Relaxed surfaces of CdNiIn4 (I4/mcm)

Miller indices refer to the conventional cell with roughly a = 6.8 Å, c = 11.1 Å. A slab's termination, or an adsorbate's site, needn't be the most stable one. Unless it was free, the lattice is the bulk crystal's, which may come from another functional.

A (001) slab (4 Cd, 16 In and 4 Ni atoms), relaxed in r2SCAN:
24
Lattice="6.8013 0 0 0 6.8013 0 0 0 25.477" pbc="T T F"
Cd 0 0 7.661
In 4.335 1.22 8.644
In 1.22 2.466 8.644
In 5.581 4.335 8.644
In 2.466 5.581 8.644
Ni 3.401 3.401 9.904
Ni 0 0 10.319
In 2.285 1.009 11.139
In 5.793 2.285 11.139
In 1.009 4.516 11.139
In 4.516 5.793 11.139
Cd 3.401 3.401 12.538
Cd 0 0 12.939
In 2.392 1.115 14.338
In 5.686 2.392 14.338
In 1.115 4.409 14.338
In 4.409 5.686 14.338
Ni 3.401 3.401 15.158
Ni 0 0 15.573
In 4.621 0.934 16.833
In 0.934 2.181 16.833
In 5.867 4.621 16.833
In 2.181 5.867 16.833
Cd 3.401 3.401 17.816

A (001) slab (4 Cd, 16 In and 4 Ni atoms), relaxed in r2SCAN with the first 12 atoms held:
24
Lattice="6.8013 0 0 0 6.8013 0 0 0 23.898" pbc="T T F"
In 4.468 1.067 9.581
In 1.067 2.334 9.581
In 5.734 4.468 9.581
In 2.334 5.734 9.581
Cd 0 0 11.16
Cd 3.401 3.401 11.16
In 4.468 1.067 12.739
In 1.067 2.334 12.739
In 5.734 4.468 12.739
In 2.334 5.734 12.739
Ni 0 0 13.934
Ni 3.401 3.401 13.934
In 2.28 1.121 7.145
In 5.68 2.28 7.145
In 1.121 4.522 7.145
In 4.522 5.68 7.145
Ni 0 0 8.418
Ni 3.401 3.401 8.418
In 2.331 1.069 15.174
In 5.732 2.331 15.174
In 1.069 4.47 15.174
In 4.47 5.732 15.174
Cd 0 0 16.662
Cd 3.401 3.401 16.662

A (110) slab (6 Cd, 24 In and 6 Ni atoms), relaxed in r2SCAN with the first 12 atoms held:
36
Lattice="7.3427 0 0 -1.0428 7.2683 0 0 0 27.2988" pbc="T T F"
In 5.563 0.357 11.999
In 4.93 3.277 11.999
In 2.543 5.345 11.999
In -0.436 5.557 11.999
In 2.768 0.783 13.508
In 0.382 2.851 13.508
Cd 0 0 14.404
Ni 5.246 1.817 14.404
Cd 3.15 3.634 14.404
Ni 1.054 5.451 14.404
In 5.918 4.417 15.3
In 3.532 6.485 15.3
In 6.728 1.682 7.115
In 3.765 1.952 7.115
In 1.398 4.004 7.115
In 0.709 6.898 7.115
In 5.948 4.391 8.662
In 3.502 6.511 8.662
Cd 3.151 3.635 9.571
Cd 6.299 7.267 9.571
Ni 5.246 1.817 9.685
Ni 1.054 5.451 9.685
In 2.753 0.796 10.463
In 0.397 2.838 10.463
In 6.747 1.68 16.776
In 3.745 1.954 16.776
In 1.403 3.985 16.776
In 0.704 6.917 16.776
In 5.831 4.492 18.358
In 3.619 6.41 18.358
Ni 5.246 1.817 18.96
Ni 1.054 5.451 18.96
Cd 3.155 3.64 19.418
Cd 6.295 7.263 19.418
In 2.842 0.719 19.885
In 0.308 2.915 19.885

A (100) slab (8 Cd, 32 In and 8 Ni atoms), relaxed in r2SCAN:
48
Lattice="6.8013 0 0 0 11.097 0 0 0 26.716" pbc="T T F"
In 1.332 1.976 7.097
In 5.469 3.572 7.097
In 5.469 7.525 7.097
In 1.332 9.121 7.097
Cd 3.399 0 8.105
Cd 3.402 5.549 8.105
Ni 3.401 2.774 8.513
Ni 3.401 8.323 8.513
In 5.752 1.526 9.335
In 1.049 4.023 9.335
In 1.049 7.074 9.335
In 5.752 9.571 9.335
In 2.273 1.547 10.592
In 4.528 4.002 10.592
In 4.528 7.095 10.592
In 2.273 9.55 10.592
Cd 6.787 0 11.703
Ni 0 2.774 11.734
Cd 0.014 5.549 11.703
Ni 0 8.323 11.734
In 4.474 1.588 12.687
In 2.327 3.961 12.687
In 2.327 7.136 12.687
In 4.474 9.509 12.687
In 1.074 1.588 14.029
In 5.728 3.961 14.029
In 5.728 7.136 14.029
In 1.074 9.509 14.029
Cd 3.386 0 15.013
Ni 3.401 2.774 14.982
Cd 3.415 5.549 15.013
Ni 3.401 8.323 14.982
In 5.674 1.547 16.124
In 1.128 4.002 16.124
In 1.128 7.095 16.124
In 5.674 9.55 16.124
In 2.351 1.526 17.381
In 4.45 4.023 17.381
In 4.45 7.074 17.381
In 2.351 9.571 17.381
Ni 0 2.774 18.203
Ni 0 8.323 18.203
Cd 6.8 0 18.611
Cd 0.002 5.549 18.611
In 4.733 1.976 19.619
In 2.068 3.572 19.619
In 2.068 7.525 19.619
In 4.733 9.121 19.619

A (114) slab (10 Cd, 40 In and 10 Ni atoms), relaxed in r2SCAN:
60
Lattice="9.6185 0 0 4.8093 11.1041 0 0 0 26.9582" pbc="T T F"
In 2.405 5.487 7.391
In 4.083 8.034 8.332
In 10.344 8.034 8.332
In 7.214 5.669 8.498
In 4.023 2.843 8.672
In 10.405 2.843 8.672
In 7.214 8.827 8.689
Cd 4.848 10.951 8.664
Cd 9.58 10.951 8.664
Ni 4.615 5.471 8.906
Ni 9.812 5.471 8.906
In 7.214 1.3 9.513
In 2.405 5.461 10.392
In 2.405 0.221 10.507
In 5.731 4.005 10.856
In 8.697 4.005 10.856
Cd 4.965 6.976 11.047
Cd 9.463 6.976 11.047
Ni 4.838 1.391 11.136
Ni 9.59 1.391 11.136
In 10.517 9.789 11.287
In 13.53 9.789 11.287
In 2.405 2.865 11.655
In 7.214 8.579 11.999
In 7.214 1.277 12.512
In 12.023 6.993 12.881
In 5.691 11.027 13.342
In 8.737 11.027 13.342
Cd 4.809 2.772 13.479
Cd 9.619 2.772 13.479
Ni 4.833 8.325 13.479
Ni 9.595 8.325 13.479
In 5.691 5.622 13.616
In 8.737 5.622 13.616
In 12.023 9.657 14.077
In 2.405 4.268 14.447
In 7.214 8.07 14.959
In 7.214 2.68 15.303
In 3.911 6.86 15.671
In 10.517 6.86 15.671
Ni 4.781 4.154 15.822
Ni 9.647 4.154 15.822
Cd 4.965 9.673 15.911
Cd 9.463 9.673 15.911
In 0.921 1.54 16.103
In 3.888 1.54 16.103
In 7.214 5.324 16.451
In 7.214 0.084 16.566
In 2.405 4.244 17.445
Ni 5.003 0.073 18.052
Ni 9.425 0.073 18.052
In 5.595 2.702 18.286
In 8.832 2.702 18.286
Cd 4.848 5.698 18.294
Cd 9.58 5.698 18.294
In 7.214 7.822 18.27
In 7.214 10.98 18.461
In 4.083 8.615 18.627
In 10.344 8.615 18.627
In 7.214 0.058 19.567

A (102) slab (10 Cd, 40 In and 10 Ni atoms), relaxed in r2SCAN:
60
Lattice="6.8013 0 0 0 17.5549 0 0 0 24.0767" pbc="T T F"
In 5.334 7.212 7.133
In 1.468 15.989 7.133
In 1.735 3.375 7.175
In 5.066 12.153 7.175
Cd 3.324 0.821 7.617
Cd 3.477 9.599 7.617
In 2.084 6.756 7.884
In 4.718 15.533 7.884
Ni 6.76 5.215 8.07
Ni 0.041 13.993 8.07
In 5.619 2.666 8.193
In 1.182 11.444 8.193
In 4.284 5.087 9.182
In 2.517 13.864 9.182
In 1.104 1.064 9.595
In 5.697 9.842 9.595
Ni 3.459 2.595 9.991
Cd 6.697 7.034 9.985
Ni 3.342 11.373 9.991
Cd 0.105 15.812 9.985
In 1.2 4.219 10.137
In 5.601 12.996 10.137
In 4.561 0.083 10.359
In 2.24 8.861 10.359
In 5.791 2.589 11.456
In 1.01 11.366 11.456
In 4.378 7.191 11.773
In 2.423 15.969 11.773
Cd 3.401 4.38 12.038
Ni 6.697 8.768 12.038
Cd 3.401 13.157 12.038
Ni 0.104 17.546 12.038
In 2.423 1.568 12.304
In 4.378 10.346 12.304
In 1.01 6.171 12.62
In 5.791 14.948 12.62
In 2.24 8.676 13.718
In 4.561 17.454 13.718
In 5.601 4.541 13.939
In 1.2 13.318 13.939
Cd 0.105 1.725 14.091
Ni 3.342 6.164 14.086
Cd 6.697 10.503 14.091
Ni 3.459 14.942 14.086
In 5.697 7.695 14.481
In 1.104 16.473 14.481
In 2.517 3.673 14.895
In 4.284 12.45 14.895
In 1.182 6.093 15.883
In 5.619 14.87 15.883
Ni 0.041 3.544 16.007
Ni 6.76 12.321 16.007
In 4.718 2.003 16.193
In 2.084 10.781 16.193
Cd 3.477 7.938 16.46
Cd 3.324 16.715 16.46
In 1.468 1.548 16.944
In 5.066 5.384 16.902
In 5.334 10.325 16.944
In 1.735 14.162 16.902
